Relaxed point defects in Cu2HgSnSe3S (Cm)

Each is one defect in a periodic cell, named by the atoms that it adds and removes. Nearby atoms may have rearranged, and its site needn't be the most stable one. Unless it was free, the lattice is the bulk crystal's, which may come from another functional.

One Cu vacancy (Cu11Hg6S6Se18Sn6), relaxed in r2SCAN:
47
Lattice="-4.0608 -8.1994 5.6756 4.0608 -8.1994 -5.6756 8.2161 -4.0997 5.6737" pbc="T T T"
S 3.958 -8.233 -4.491
Sn 2.101 -8.241 -2.936
Se 6.149 -10.284 -1.307
Se 2.024 -10.215 -1.289
Se 2.045 -6.223 -1.314
Cu 4.042 -14.225 -0.059
Cu 8.228 -10.108 -0.063
Cu 4.089 -10.37 -0.021
Cu 4.095 -6.03 -0.017
Cu -0.02 -1.967 0.03
Cu -0.006 -10.161 0.066
Se 0.139 -12.336 1.09
Se 8.28 -12.278 1.135
Se 4.188 -8.201 1.129
Se 0.08 -4.128 1.149
S 4.035 -12.301 1.194
S -0.06 -8.2 1.208
S 8.143 -8.203 1.202
S 4.048 -4.105 1.209
Hg 1.941 -16.373 2.679
Sn 2.089 -12.274 2.733
Hg 6.135 -12.303 2.725
Hg 2.045 -8.195 2.743
Sn 6.214 -8.188 2.743
Sn 2.111 -4.089 2.747
Sn 6.167 -16.41 2.763
Sn -1.972 -8.181 2.787
Se 6.255 -18.329 4.427
Se 6.177 -14.392 4.383
Se 2.093 -14.283 4.367
Se 2.083 -10.298 4.398
Se -2.029 -10.222 4.376
Se 6.16 -10.187 4.38
Se -2.097 -6.25 4.437
Se 6.165 -6.192 4.369
Se 2.079 -6.084 4.386
Cu 4.131 -14.464 5.684
Cu 0.016 -10.361 5.687
Cu 8.211 -10.38 5.664
Cu 4.123 -10.128 5.714
Cu 4.126 -6.254 5.691
Se 4.221 -12.303 6.838
Se 0.102 -8.183 6.814
S 4.057 -8.183 6.901
Hg 6.272 -16.408 8.364
Hg 2.079 -12.186 8.481
Hg 6.172 -8.297 8.477
